Relaxed structures: P42/nmc ZrO2(001) on P-1 HfZrO4(001) [baddeleyite (001)]

2 cells of ZrO2(001) on 1 of HfZrO4(001), with [1-10] along [100]; the film is strained by +2.1% and +0.6% in the plane and −0.3% along its normal. The learned potential PET-MAD placed the film on the substrate, for up to three pairs of terminations. DFT then relaxed up to 6 Å on each side of the interface, with the rest of the substrate held and the rest of the film rigid, and the same atoms of each slab alone.

The strained slab of P42/nmc ZrO2(001) alone (28 O and 14 Zr atoms), relaxed in r2SCAN+rVV10:
42
Lattice="5.1182 0 0 0.0125 5.1936 0 0 0 30.72" pbc="T T F"
O 2.262 1.848 6.589
O 4.828 4.444 6.589
Zr 1.027 0.589 7.48
Zr 3.593 3.185 7.48
O 4.7 1.717 8.362
O 2.148 4.315 8.361
O 1.95 1.5 9.277
O 4.515 4.095 9.277
Zr 0.467 2.595 10.213
Zr 3.033 5.193 10.211
O 4.337 1.3 11.172
O 1.784 3.898 11.171
O 1.764 1.284 11.812
O 4.33 3.879 11.812
Zr 0.464 0 12.8
Zr 3.029 2.596 12.8
O 4.311 1.303 13.824
O 1.759 3.9 13.824
O 1.753 1.303 14.37
O 4.319 3.899 14.37
Zr 3.023 0 15.395
Zr 0.47 2.597 15.395
O 4.309 1.297 16.416
O 1.756 3.893 16.416
O 1.749 1.297 16.962
O 4.314 3.894 16.962
Zr 0.464 0 17.984
Zr 3.029 2.596 17.984
O 4.319 1.311 18.972
O 1.766 3.908 18.972
O 1.758 1.302 19.608
O 4.323 3.899 19.608
Zr 0.461 2.585 20.594
Zr 3.026 5.182 20.594
O 4.313 1.276 21.54
O 1.76 3.873 21.54
O 1.757 1.27 22.307
O 4.322 3.867 22.307
Zr 3.037 2.571 23.215
Zr 0.484 5.168 23.215
O 4.314 1.275 24.141
O 1.761 3.872 24.141

The interface (8 Hf, 60 O and 22 Zr atoms), relaxed in r2SCAN+rVV10:
90
Lattice="5.1182 0 0 0.0125 5.1936 0 0 0 51.84" pbc="T T F"
O 2.811 3.72 6.601
O 5.106 1.075 6.944
Zr 1.569 5.01 7.497
Hf 3.939 2.479 7.778
O 0.357 3.677 8.26
O 2.361 1.356 8.667
O 2.75 3.999 9.171
O 4.689 1.725 9.707
Hf 1.266 2.856 10.082
Zr 3.507 0.26 10.464
O 0.067 4.308 10.828
O 1.918 1.36 11.423
O 2.393 3.861 11.733
O 4.216 0.894 12.419
Zr 0.838 4.999 12.694
Hf 3.048 2.41 13.122
O 4.775 3.48 13.399
O 1.483 1.296 14.103
O 1.979 3.943 14.319
O 3.805 1.758 15.022
Hf 0.415 2.828 15.299
Zr 2.624 0.239 15.727
O 4.364 4.344 16.003
O 1.045 1.368 16.715
O 1.555 3.859 16.931
O 3.354 0.883 17.643
Zr 5.094 4.988 17.918
Hf 2.185 2.399 18.346
O 3.913 3.469 18.623
O 0.621 1.284 19.327
O 1.117 3.932 19.543
O 2.943 1.747 20.246
Hf 4.67 2.817 20.523
Zr 1.762 0.228 20.951
O 3.502 4.333 21.226
O 0.198 1.369 21.936
O 0.687 3.874 22.197
O 2.549 0.934 22.793
Zr 4.211 4.969 23.177
Hf 1.333 2.374 23.564
O 2.998 3.558 23.986
O 4.939 1.219 24.541
O 0.293 3.84 24.875
O 2.254 1.557 25.291
Hf 3.778 2.684 25.872
Zr 1.079 0.119 26.067
O 3.138 4.571 26.633
O 0.219 1.925 27.015
O 2.855 2.423 27.824
O 0.528 4.81 27.923
Zr 3.687 4.19 28.677
Zr 1.161 1.689 28.833
O 2.518 0.323 29.708
O 4.925 2.947 29.769
O 5.045 0.443 30.288
O 2.353 2.951 30.268
Zr 3.721 1.686 31.291
Zr 1.147 4.29 31.298
O 2.367 0.431 32.303
O 4.959 3.029 32.324
O 4.919 0.446 32.86
O 2.4 3.027 32.858
Zr 1.12 1.716 33.879
Zr 3.685 4.313 33.879
O 2.402 0.422 34.903
O 4.967 3.019 34.903
O 4.962 0.422 35.449
O 2.409 3.019 35.449
Zr 3.679 1.716 36.473
Zr 1.126 4.313 36.473
O 2.399 0.416 37.495
O 4.965 3.013 37.495
O 4.957 0.417 38.041
O 2.404 3.014 38.041
Zr 1.12 1.716 39.063
Zr 3.685 4.313 39.063
O 2.409 0.431 40.051
O 4.975 3.028 40.051
O 4.966 0.422 40.686
O 2.413 3.019 40.686
Zr 3.669 1.705 41.673
Zr 1.116 4.302 41.673
O 2.403 0.396 42.618
O 4.968 2.993 42.618
O 4.966 0.39 43.386
O 2.413 2.987 43.386
Zr 1.128 1.691 44.293
Zr 3.693 4.287 44.293
O 2.405 0.395 45.22
O 4.97 2.992 45.22
